Relaxed structures from a DFT study of these cases:
- an O vacancy with added N near the interface of amorphous Al2O3 on amorphous InGaZn4O7
- an O vacancy near the interface of amorphous Al2O3 on amorphous InGaZn4O7

They can include metastable forms and reference structures, such as a clean host or a free molecule. Learned potentials proposed many of the starting structures, and made any amorphous part.

A periodic cell (Al52Ga11In11NO154Zn44, charge +2, net moment 1 μB), relaxed in HSE06:
273
Lattice="11 0 0 0 11 0 0 0 25.5228" pbc="T T T"
O 2.242 0.353 -0.002
Al 3.679 1.384 0.027
Zn 3.646 4.428 0.02
O 5.591 3.931 0.147
Zn 0.61 1.369 0.151
O 8.614 7.79 0.178
Al 10.756 4.62 0.322
Zn 2.327 6.978 0.306
Zn 5.143 8.675 0.345
Zn 10.579 7.93 0.373
Ga 6.701 0.532 0.49
In 7.624 5.86 0.633
O 7.055 9.763 0.573
O 3.254 8.855 0.76
Zn 8.668 2.346 1.386
O 3.04 5.632 1.418
O 6.06 7.234 1.407
O 4.003 1.905 1.688
O 10.469 1.584 1.798
O 7.808 4.023 2.035
O 6.918 1.389 2.104
O 10.902 4.508 2.107
O 0.887 7.629 2.079
In 7.766 8.477 2.108
In 5.773 3.221 2.224
Zn 4.505 6.558 2.344
Zn 1.393 5.738 2.536
O 8.716 6.631 2.582
Zn 2.378 8.908 2.571
Zn 10.673 10.925 2.751
Ga 3.068 0.982 2.998
O 9.532 9.378 2.979
O 1.677 10.706 3.011
Zn 0.346 2.826 3.134
O 4.923 4.9 3.268
Zn 10.476 7.678 3.468
In 8.941 4.842 3.63
O 3.796 7.914 3.607
O 6.956 9.582 3.653
O 4.398 0.026 3.82
Zn 6.318 0.644 3.823
O 2.185 2.447 3.786
O 5.533 2.547 4.339
O 1.951 5.455 4.434
Zn 5.261 8.97 4.412
In 3.475 3.881 4.515
Ga 8.64 9.995 4.623
O 10.196 3.413 4.669
O 10.258 0.172 4.782
Zn 5.756 5.745 4.814
O 0.943 8.41 4.825
Zn 2.612 7.297 5.049
Zn 1.063 10.374 5.006
O 9.949 6.34 5.054
O 7.568 5.017 5.275
O 7.641 0.403 5.381
O 6.341 7.382 5.567
Zn 4.214 0.506 5.687
In 0.369 4.846 5.726
Zn 9.363 1.546 5.913
Ga 8.114 6.853 5.915
O 8.898 8.643 5.875
O 4.605 4.646 6.036
In 6.4 3.238 6.149
O 2.349 0.236 6.188
O 4.951 9.72 6.191
In 10.775 7.964 6.518
O 1.672 3.585 6.753
O 3.2 7.655 6.857
Zn 6.545 10.742 6.867
O 5.323 1.439 7.031
Zn 1.427 1.67 6.984
O 8.134 2.469 7.147
Zn 5.271 8.074 7.187
Zn 2.78 9.567 7.328
O 0.461 6.167 7.452
O 10.62 1.444 7.603
O 0.788 9.319 7.628
O 8.583 6.789 7.77
Zn 4.559 5.09 7.921
O 6.127 3.987 8.194
Zn 2.199 6.833 8.264
O 6.671 9.574 8.407
Zn 4.104 1.178 8.539
O 5.514 6.71 8.532
Zn 10.954 10.766 8.52
Zn 9.622 2.825 8.561
Ga 1.819 3.829 8.589
Zn 6.869 2.267 8.696
Zn 7.192 5.562 8.757
Zn 10.146 5.703 8.937
O 3.755 10.277 8.884
O 2.454 2.122 8.955
O 3.007 5.119 9.098
In 8.186 8.395 9.115
O 8.674 4.423 9.364
O 0.27 4.013 9.534
O 9.394 10.037 9.611
O 5.603 1.337 9.885
O 2.209 7.659 9.971
Zn 5.544 10.16 9.987
O 8.462 1.959 10.128
O 1.057 10.931 10.181
O 10.266 7.018 10.383
Zn 5.413 7.25 10.37
O 7.415 7.034 10.5
In 2.733 9.565 10.594
Ga 8.379 0.224 10.689
In 1.952 1.656 10.985
Ga 8.259 3.635 11.021
Zn 3.291 5.159 11.11
Ga 0.916 7.196 11.155
O 4.631 8.803 11.206
Zn 10.727 9.973 11.195
Ga 5.29 2.352 11.346
O 7.023 10.233 11.282
O 3.594 3.177 11.476
O 6.479 3.774 11.453
Zn 0.159 4.355 11.561
O 3.306 0.244 11.726
Zn 8.875 6.803 11.784
O 4.777 6.124 11.916
O 9.281 4.819 12.026
O 0.366 2.48 12.089
O 1.563 5.688 12.061
O 0.807 8.75 12.101
O 9.458 0.031 12.201
Zn 6.254 5.274 12.661
Ga 9.935 1.595 13.018
Zn 4.693 7.896 12.978
Zn 7.527 9.555 12.985
O 5.348 1.563 13.073
O 8.312 2.508 13.168
Al 3.871 0.48 13.355
O 8.794 8.03 13.353
Zn 3.761 3.166 13.479
O 2.973 7.607 13.811
Zn 10.767 8.517 13.784
O 2.763 1.616 14
Zn 8.945 4.382 13.953
Al 1.975 6.145 14.018
O 6.277 8.396 14.147
O 2.75 4.54 14.208
O 7.367 5.568 14.18
Ga 6.947 1.835 14.31
Zn 1.169 2.631 14.259
O 0.325 6.766 14.309
O 4.149 10.056 14.368
O 10.854 1.176 14.466
O 10.659 3.952 14.543
O 7.08 10.873 14.555
O 1.148 9.654 14.798
Al 7.77 7.387 14.866
Al 2.771 8.955 14.928
N 5.829 3.328 15.121
Al 5.731 9.807 15.29
Al 0.241 10.951 15.596
O 4.706 2.864 15.738
Al 6.297 5.14 15.86
O 7.928 1.75 15.954
O 4.543 5.536 15.996
O 1.983 6.094 16.006
O 9.248 7.608 15.985
O 9.615 10.274 16.013
Al 2.988 4.534 16.051
Al 0.282 6.803 16.084
O 1.612 3.277 16.231
O 6.803 6.776 16.241
Al 8.009 10.998 16.19
Al 10.921 3.947 16.251
O 3.297 8.497 16.537
O 5.367 0.162 16.615
O 6.781 9.21 16.668
O 7.716 4.374 16.811
O 10.437 5.51 16.901
O 0.917 0.585 17.001
O 0.475 8.278 17.112
Al 9.801 8.874 17.076
Al 4.95 1.762 17.191
O 9.994 2.972 17.3
Al 3.665 6.454 17.395
Al 1.663 2.013 17.508
Al 8.133 2.659 17.492
Al 8.82 5.487 17.66
Al 6.562 7.59 17.811
Al 2.078 8.691 17.838
O 7.764 0.107 17.949
O 3.352 1.591 17.899
O 3.205 4.688 17.86
O 6.231 2.591 18.105
Al 6.165 10.354 18.072
O 5.163 6.602 18.399
O 7.902 6.687 18.59
O 2.583 7.217 18.602
O 9.536 9.453 18.724
O 2.34 10.102 18.829
O 1.195 2.968 18.908
O 5.942 8.888 19.016
O 8.875 1.985 19.109
Al 10.294 3.122 19.148
O 9.246 4.62 19.191
Al 9.014 0.211 19.301
O 5.188 0.306 19.334
Al 3.41 0.435 19.268
Al 2.599 4.197 19.43
Al 5.829 3.189 19.712
O 1.252 5.312 20.036
O 4.023 3.144 20.076
O 6.541 4.773 20.068
Al 5.284 6.008 20.056
O 0.836 8.452 20.121
Al 10.105 8.547 20.106
Al 8.245 5.686 20.206
O 10.751 0.295 20.268
Al 2.135 6.982 20.307
Al 1.271 10.188 20.41
O 9.429 7.04 20.509
O 3.671 5.632 20.614
Al 5.086 8.705 20.571
O 7.834 10.85 20.61
O 2.507 0.49 20.783
Al 6.206 0.443 20.938
O 10.658 3.061 20.959
O 3.373 8.386 20.968
O 5.999 2.172 21.143
O 5.94 7.243 21.164
Al 0.688 4.408 21.415
O 5.347 10.057 21.634
Al 10.835 1.459 21.687
O 9.624 9.238 21.681
Al 4.32 2.7 21.834
O 2.295 3.794 22.043
O 8.43 5.61 22.061
O 1.907 6.663 22.113
Al 9.104 7.342 22.222
O 1.032 10.121 22.35
Al 8.489 10.525 22.255
O 9.319 1.171 22.542
Al 3.372 5.384 22.491
Al 2.429 0.37 22.574
O 4.043 1.199 22.745
Al 3.037 8.114 22.73
O 4.793 4.14 22.805
O 10.874 4.858 22.943
O 6.892 0.39 22.968
O 1.151 1.655 22.951
O 7.701 7.998 23.006
O 4.285 6.885 23.134
Al 6.046 7.276 23.069
Al 9.047 4.62 23.336
O 10.508 7.536 23.3
O 7.638 3.432 23.395
Al 10.692 9.358 23.364
Al 5.123 10.613 23.375
Al 7.967 1.714 23.538
O 3.325 9.898 23.479
Al 0.894 6.39 23.633
Al 1.727 3.309 23.765
O 9.029 9.993 23.916
Al 6.12 4.27 23.981
O 2.365 5.141 24.076
O 5.819 8.924 24.072
O 6.589 5.937 24.209
O 2.001 7.913 24.191
Al 7.763 8.93 24.558
O 3.091 2.773 24.749
Al 2.184 9.611 24.991
O 5.106 0.449 25.075
O 0.466 3.205 25.085
O 9.147 4.785 25.115
O 0.367 9.585 25.074
O 8.059 1.514 25.26
O 0.426 6.18 25.407

A periodic cell (Al52Ga11In11NO154Zn44, charge +3, net moment 2 μB), relaxed in HSE06:
273
Lattice="11 0 0 0 11 0 0 0 25.5228" pbc="T T T"
Al 3.672 1.394 0.021
Zn 3.641 4.438 0.025
O 5.587 3.938 0.145
Zn 0.601 1.371 0.159
O 8.606 7.797 0.177
Al 10.745 4.624 0.339
Zn 2.306 6.998 0.335
Zn 5.138 8.687 0.335
Zn 10.567 7.933 0.382
Ga 6.684 0.532 0.488
In 7.614 5.863 0.634
O 7.032 9.761 0.569
O 3.252 8.87 0.761
Zn 8.661 2.341 1.376
O 3.036 5.639 1.419
O 6.055 7.241 1.397
O 4.004 1.906 1.683
O 10.462 1.586 1.8
O 7.807 4.019 2.031
O 6.914 1.39 2.097
O 10.894 4.513 2.126
O 0.896 7.632 2.077
In 7.761 8.479 2.107
In 5.773 3.223 2.218
Zn 4.506 6.563 2.337
Zn 1.395 5.736 2.543
O 8.712 6.633 2.577
Zn 2.388 8.914 2.577
Zn 10.675 10.922 2.742
Ga 3.075 0.987 2.995
O 9.535 9.377 2.974
O 1.682 10.713 3.001
Zn 0.348 2.819 3.138
O 4.929 4.904 3.26
Zn 10.481 7.681 3.461
In 8.95 4.839 3.615
O 3.805 7.918 3.606
O 6.962 9.587 3.654
O 4.403 0.025 3.818
Zn 6.326 0.646 3.817
O 2.189 2.447 3.792
O 5.527 2.547 4.337
O 1.961 5.46 4.435
Zn 5.262 8.982 4.404
In 3.485 3.885 4.508
Ga 8.652 9.999 4.619
O 10.199 3.408 4.676
O 10.274 0.172 4.776
Zn 5.769 5.754 4.797
O 0.96 8.419 4.819
O 9.959 6.35 5.044
Zn 2.626 7.298 5.048
Zn 1.085 10.383 4.985
O 7.579 5.02 5.264
O 7.655 0.413 5.369
O 6.358 7.386 5.558
Zn 4.231 0.516 5.682
In 0.374 4.852 5.715
Zn 9.377 1.565 5.884
Ga 8.132 6.857 5.895
O 8.911 8.653 5.88
O 4.62 4.656 6.026
In 6.412 3.25 6.132
O 2.363 0.231 6.189
O 4.961 9.726 6.194
In 10.793 7.974 6.505
O 1.679 3.59 6.74
Zn 1.433 1.68 6.941
O 3.221 7.657 6.855
Zn 6.566 10.742 6.851
O 5.348 1.443 7.029
O 8.149 2.479 7.13
Zn 5.28 8.064 7.166
Zn 2.811 9.573 7.327
O 0.477 6.171 7.443
O 10.64 1.44 7.589
O 0.824 9.28 7.663
O 8.598 6.785 7.755
Zn 4.571 5.101 7.905
O 6.134 3.986 8.19
Zn 2.199 6.866 8.262
O 6.697 9.595 8.405
Zn 4.124 1.186 8.524
Zn 9.63 2.821 8.53
O 5.536 6.716 8.528
Zn 10.986 10.762 8.491
Ga 1.826 3.837 8.57
Zn 6.872 2.252 8.663
Zn 7.206 5.561 8.713
O 2.484 2.139 8.943
Zn 10.17 5.704 8.915
O 3.781 10.289 8.896
O 3.012 5.132 9.075
In 8.207 8.397 9.076
O 8.693 4.437 9.336
O 0.286 4.008 9.535
O 9.418 10.032 9.593
O 5.62 1.339 9.884
O 2.271 7.654 9.996
Zn 5.579 10.177 9.974
O 8.483 1.961 10.103
O 1.1 10.921 10.16
O 10.304 7.002 10.378
Zn 5.445 7.274 10.359
O 7.44 7.069 10.5
In 2.774 9.579 10.607
Ga 8.421 0.228 10.678
In 1.98 1.655 10.939
Ga 8.28 3.641 10.973
Zn 3.308 5.204 11.049
Ga 0.947 7.201 11.149
Zn 10.758 9.951 11.148
O 4.67 8.822 11.222
O 7.041 10.282 11.294
Ga 5.339 2.343 11.352
O 3.654 3.191 11.45
O 6.52 3.762 11.477
Zn 0.176 4.361 11.55
O 3.308 0.273 11.783
Zn 8.906 6.784 11.755
O 4.791 6.127 11.902
O 9.284 4.801 12.022
O 0.455 2.497 12.102
O 1.586 5.69 12.059
O 0.82 8.749 12.103
O 9.528 0.041 12.164
Zn 6.266 5.279 12.647
Zn 7.49 9.448 12.921
Ga 10.027 1.589 12.983
Zn 4.673 7.878 12.968
O 5.459 1.511 13.082
O 8.369 2.452 13.136
O 8.775 7.985 13.344
Al 3.915 0.501 13.398
Zn 3.682 3.28 13.38
O 2.963 7.603 13.815
Zn 10.769 8.524 13.765
Zn 8.914 4.345 13.935
Al 1.93 6.164 13.996
O 2.902 1.696 14.094
Ga 7.057 1.629 14.159
O 2.685 4.559 14.244
O 7.314 5.507 14.23
O 6.259 8.348 14.158
Zn 1.215 2.608 14.288
O 0.273 6.752 14.276
O 10.921 1.142 14.441
O 4.16 10.047 14.39
O 10.622 3.892 14.521
O 7.131 10.761 14.529
O 1.157 9.628 14.83
Al 7.776 7.378 14.865
Al 2.782 8.936 14.949
N 5.615 3.276 15.16
Al 5.744 9.761 15.297
Al 0.25 10.935 15.609
O 7.794 1.737 15.899
O 4.767 2.749 15.889
Al 6.296 5.189 15.911
O 4.526 5.488 16
O 1.923 6.144 15.996
O 9.265 7.615 15.963
O 9.616 10.288 16.024
Al 2.862 4.604 16.079
Al 0.199 6.812 16.058
O 1.561 3.289 16.247
Al 10.851 3.908 16.229
Al 7.992 10.966 16.187
O 6.794 6.812 16.255
O 5.384 0.109 16.62
O 3.309 8.454 16.56
O 6.865 9.22 16.677
O 7.655 4.359 16.825
O 10.383 5.482 16.864
O 0.899 0.593 17.014
O 0.448 8.266 17.125
Al 9.786 8.88 17.083
O 9.915 2.946 17.284
Al 3.671 6.487 17.414
Al 4.995 1.605 17.451
Al 1.647 2.018 17.52
Al 8.081 2.61 17.503
Al 8.801 5.438 17.679
Al 6.579 7.584 17.846
Al 2.05 8.668 17.849
O 7.768 0.172 17.94
O 3.316 1.575 17.931
O 3.157 4.725 17.857
Al 6.21 10.326 18.076
O 6.257 2.606 18.172
O 5.174 6.593 18.405
O 7.914 6.674 18.589
O 2.582 7.217 18.627
O 9.498 9.453 18.726
O 2.316 10.08 18.836
O 1.162 2.986 18.9
O 5.93 8.891 19.022
O 8.864 1.988 19.142
O 5.178 0.377 19.23
Al 10.275 3.114 19.159
O 9.242 4.612 19.207
Al 9.022 0.22 19.316
Al 3.366 0.407 19.286
Al 2.58 4.218 19.433
Al 5.829 3.232 19.764
O 4.014 3.175 20.064
O 6.545 4.807 20.101
O 1.24 5.314 20.055
Al 5.274 6.027 20.082
O 0.812 8.445 20.125
Al 10.082 8.548 20.108
Al 8.252 5.683 20.229
O 10.738 0.29 20.269
Al 2.119 6.985 20.328
Al 1.248 10.174 20.434
O 9.411 7.043 20.517
O 3.661 5.648 20.624
Al 5.06 8.716 20.584
O 7.813 10.841 20.596
O 2.483 0.482 20.796
Al 6.217 0.482 20.966
O 10.656 3.055 20.965
O 3.35 8.396 20.98
O 5.961 2.193 21.166
O 5.926 7.271 21.174
Al 0.688 4.394 21.428
O 5.286 10.118 21.583
Al 10.82 1.456 21.696
O 9.61 9.239 21.681
Al 4.246 2.73 21.846
O 2.312 3.775 22.045
O 8.44 5.608 22.076
O 1.897 6.668 22.127
Al 9.098 7.342 22.235
Al 8.477 10.52 22.25
O 1.006 10.129 22.358
O 9.296 1.169 22.529
Al 3.367 5.397 22.508
Al 2.403 0.377 22.593
Al 3.022 8.12 22.746
O 4.008 1.216 22.752
O 4.784 4.159 22.805
O 6.871 0.396 22.934
O 1.128 1.664 22.96
O 10.881 4.843 22.957
O 7.692 8.002 23.009
O 4.275 6.896 23.142
Al 6.035 7.286 23.082
Al 9.048 4.612 23.35
O 10.502 7.539 23.307
O 7.631 3.434 23.394
Al 10.677 9.361 23.379
Al 5.093 10.63 23.364
Al 7.95 1.715 23.532
O 3.306 9.903 23.476
Al 0.888 6.391 23.649
Al 1.709 3.32 23.782
O 9.012 10.003 23.915
Al 6.114 4.276 23.98
O 5.801 8.946 24.047
O 2.351 5.143 24.075
O 6.581 5.944 24.207
O 1.99 7.918 24.206
Al 7.754 8.936 24.561
O 3.082 2.787 24.753
Al 2.172 9.617 25.001
O 5.097 0.461 25.06
O 0.457 3.21 25.104
O 9.139 4.785 25.124
O 0.354 9.591 25.083
O 8.045 1.505 25.25
O 0.414 6.182 25.418
O 2.233 0.363 25.505

A periodic cell (Al52Ga11In11NO154Zn44, charge +4, net moment 1 μB), relaxed in HSE06:
273
Lattice="11 0 0 0 11 0 0 0 25.5228" pbc="T T T"
O 2.233 0.361 0.006
Al 3.666 1.397 0.014
Zn 3.635 4.427 0.028
Zn 0.592 1.369 0.126
O 5.572 3.931 0.138
O 8.612 7.821 0.213
Al 10.737 4.639 0.341
Zn 2.369 6.955 0.254
Zn 5.139 8.713 0.343
Zn 10.586 7.946 0.393
Ga 6.688 0.552 0.474
In 7.617 5.904 0.636
O 7.032 9.78 0.593
O 3.248 8.854 0.754
Zn 8.661 2.369 1.357
O 3.034 5.641 1.427
O 6.064 7.281 1.433
O 3.995 1.91 1.679
O 10.455 1.598 1.791
O 7.805 4.049 2.025
O 6.915 1.412 2.088
O 10.863 4.533 2.14
O 0.859 7.656 2.098
In 7.758 8.524 2.141
In 5.767 3.238 2.183
Zn 4.502 6.579 2.334
Zn 1.374 5.778 2.519
O 8.698 6.679 2.646
Zn 2.375 8.907 2.553
Zn 10.668 10.927 2.708
Ga 3.052 0.984 2.97
O 9.521 9.409 3.011
O 1.659 10.706 3
Zn 0.352 2.833 3.101
O 4.935 4.916 3.251
Zn 10.451 7.69 3.476
In 8.939 4.848 3.619
O 3.797 7.925 3.608
O 6.975 9.679 3.724
Zn 6.265 0.652 3.768
O 2.168 2.445 3.777
O 4.364 10.998 3.799
O 5.457 2.525 4.275
O 1.945 5.463 4.42
Zn 5.252 8.982 4.407
In 3.466 3.899 4.451
O 10.208 3.387 4.701
Ga 8.679 10.041 4.672
O 10.261 0.197 4.788
Zn 5.776 5.749 4.789
O 0.933 8.407 4.842
Zn 2.612 7.304 5.043
Zn 1.073 10.366 4.967
O 9.944 6.328 5.08
O 7.568 4.977 5.271
O 7.599 0.465 5.442
O 6.371 7.382 5.542
Zn 4.176 0.484 5.66
In 0.39 4.856 5.726
Zn 9.583 1.714 5.818
Ga 8.139 6.845 5.891
O 8.911 8.665 5.9
O 4.594 4.639 6.007
In 6.303 3.207 6.061
O 2.325 0.201 6.197
O 4.932 9.707 6.197
In 10.785 7.958 6.536
O 1.666 3.581 6.763
O 8.011 2.212 6.922
O 3.225 7.639 6.851
Zn 6.489 10.736 6.891
O 5.266 1.437 6.996
Zn 1.488 1.668 7.005
Zn 5.279 8.039 7.16
Zn 2.803 9.55 7.337
O 0.494 6.153 7.466
O 10.642 1.473 7.61
O 0.819 9.263 7.687
O 8.622 6.776 7.751
Zn 4.623 5.074 7.89
O 6.235 3.956 8.105
Zn 2.225 6.846 8.267
O 6.673 9.562 8.409
Zn 4.126 1.16 8.539
O 5.566 6.681 8.512
Zn 10.979 10.747 8.489
Ga 1.88 3.844 8.581
Zn 6.923 2.25 8.67
Zn 7.258 5.548 8.706
Zn 9.917 2.777 8.796
O 2.485 2.124 8.94
Zn 10.186 5.698 8.927
O 3.774 10.27 8.903
O 3.075 5.12 9.075
In 8.204 8.387 9.071
O 8.75 4.344 9.281
O 0.357 3.997 9.593
O 9.415 10.021 9.585
O 5.647 1.337 9.862
O 2.277 7.629 9.997
Zn 5.564 10.146 9.985
O 8.5 1.934 10.073
O 1.094 10.932 10.155
O 10.308 6.986 10.384
Zn 5.455 7.241 10.351
O 7.457 7.004 10.459
In 2.765 9.558 10.617
Ga 8.414 0.201 10.679
In 1.993 1.648 10.959
Ga 8.285 3.626 10.972
Zn 3.317 5.202 11.063
Ga 0.951 7.191 11.153
O 4.67 8.787 11.21
Zn 10.762 9.957 11.152
Ga 5.34 2.331 11.34
O 7.038 10.249 11.285
O 3.655 3.18 11.443
O 6.519 3.764 11.423
Zn 0.193 4.364 11.648
O 3.334 0.257 11.762
Zn 8.905 6.787 11.76
O 4.808 6.113 11.904
O 9.28 4.794 12.008
O 0.434 2.476 12.082
O 1.6 5.688 12.067
O 0.839 8.753 12.087
O 9.518 0.033 12.162
Zn 6.278 5.257 12.645
Zn 7.492 9.456 12.937
Ga 10.019 1.581 12.989
Zn 4.684 7.865 12.973
O 5.466 1.509 13.065
O 8.359 2.451 13.108
O 8.776 7.984 13.333
Al 3.927 0.492 13.386
Zn 3.696 3.281 13.383
O 2.969 7.604 13.811
Zn 10.779 8.526 13.76
Zn 8.909 4.343 13.94
Al 1.939 6.167 14.011
O 2.899 1.689 14.055
Ga 7.055 1.633 14.161
O 2.695 4.557 14.243
O 7.317 5.499 14.227
O 6.263 8.347 14.16
Zn 1.222 2.583 14.311
O 0.271 6.749 14.259
O 10.919 1.131 14.438
O 4.165 10.047 14.386
O 10.622 3.879 14.503
O 7.129 10.764 14.525
O 1.159 9.625 14.82
Al 7.779 7.379 14.866
Al 2.787 8.937 14.947
N 5.61 3.27 15.148
Al 5.744 9.761 15.303
Al 0.25 10.926 15.61
O 7.8 1.74 15.89
O 4.768 2.742 15.882
Al 6.294 5.189 15.918
O 9.271 7.622 15.95
O 4.526 5.489 16.004
O 1.913 6.143 15.982
Al 0.187 6.816 16.047
O 9.615 10.288 16.025
Al 2.861 4.609 16.081
O 1.56 3.289 16.241
Al 10.847 3.907 16.219
Al 7.993 10.967 16.187
O 6.798 6.812 16.254
O 5.386 0.109 16.621
O 3.311 8.456 16.558
O 6.874 9.224 16.677
O 7.652 4.356 16.824
O 10.374 5.481 16.845
O 0.909 0.594 17.003
O 0.447 8.268 17.119
Al 9.783 8.88 17.085
O 9.915 2.947 17.279
Al 3.681 6.488 17.424
Al 4.996 1.601 17.46
Al 1.647 2.02 17.52
Al 8.08 2.606 17.505
Al 8.801 5.434 17.678
Al 6.585 7.584 17.849
Al 2.05 8.67 17.846
O 7.767 0.185 17.938
O 3.315 1.581 17.933
O 3.152 4.731 17.856
Al 6.214 10.327 18.077
O 6.255 2.611 18.173
O 5.181 6.593 18.412
O 7.922 6.676 18.585
O 2.584 7.221 18.626
O 9.493 9.457 18.727
O 2.312 10.083 18.835
O 1.161 2.989 18.897
O 5.933 8.893 19.023
O 8.866 1.993 19.144
O 5.177 0.381 19.227
Al 10.277 3.118 19.159
O 9.248 4.617 19.207
Al 9.021 0.225 19.318
Al 3.362 0.408 19.286
Al 2.575 4.22 19.43
Al 5.827 3.241 19.764
O 4.011 3.187 20.069
O 6.547 4.814 20.105
O 1.241 5.319 20.054
Al 5.277 6.034 20.094
O 0.808 8.448 20.127
Al 10.078 8.553 20.111
Al 8.256 5.686 20.23
O 10.735 0.293 20.271
Al 2.117 6.99 20.326
Al 1.246 10.177 20.432
O 9.408 7.049 20.523
O 3.661 5.661 20.633
Al 5.059 8.724 20.586
O 7.81 10.848 20.596
O 2.479 0.488 20.795
Al 6.213 0.49 20.962
O 10.659 3.062 20.967
O 3.347 8.406 20.978
O 5.957 2.2 21.166
O 5.923 7.282 21.186
Al 0.686 4.404 21.428
O 5.284 10.127 21.584
Al 10.818 1.461 21.695
O 9.601 9.244 21.687
Al 4.247 2.74 21.848
O 2.305 3.789 22.058
O 8.434 5.616 22.081
O 1.89 6.674 22.128
Al 9.088 7.352 22.238
Al 8.472 10.53 22.252
O 1.004 10.132 22.36
O 9.292 1.178 22.527
Al 3.364 5.411 22.51
Al 2.4 0.384 22.591
Al 3.013 8.136 22.738
O 4.003 1.228 22.757
O 4.78 4.171 22.809
O 6.867 0.408 22.936
O 1.12 1.667 22.972
O 10.881 4.85 22.963
O 7.691 8.001 23.035
Al 6.027 7.302 23.093
O 4.265 6.916 23.155
O 10.489 7.547 23.318
O 7.628 3.45 23.399
Al 9.047 4.624 23.352
Al 10.671 9.37 23.381
Al 5.091 10.642 23.362
Al 7.946 1.73 23.522
O 3.304 9.915 23.481
Al 0.871 6.403 23.643
Al 1.696 3.331 23.783
O 9.007 10.014 23.921
Al 6.111 4.289 23.98
O 2.354 5.164 24.09
O 5.806 8.965 24.061
O 6.562 5.96 24.233
O 1.97 7.937 24.194
Al 7.757 8.947 24.576
O 3.063 2.788 24.756
Al 2.167 9.623 25.001
O 5.096 0.469 25.062
O 0.448 3.222 25.113
O 9.133 4.811 25.128
O 0.347 9.611 25.088
O 8.048 1.522 25.243
O 0.424 6.191 25.428
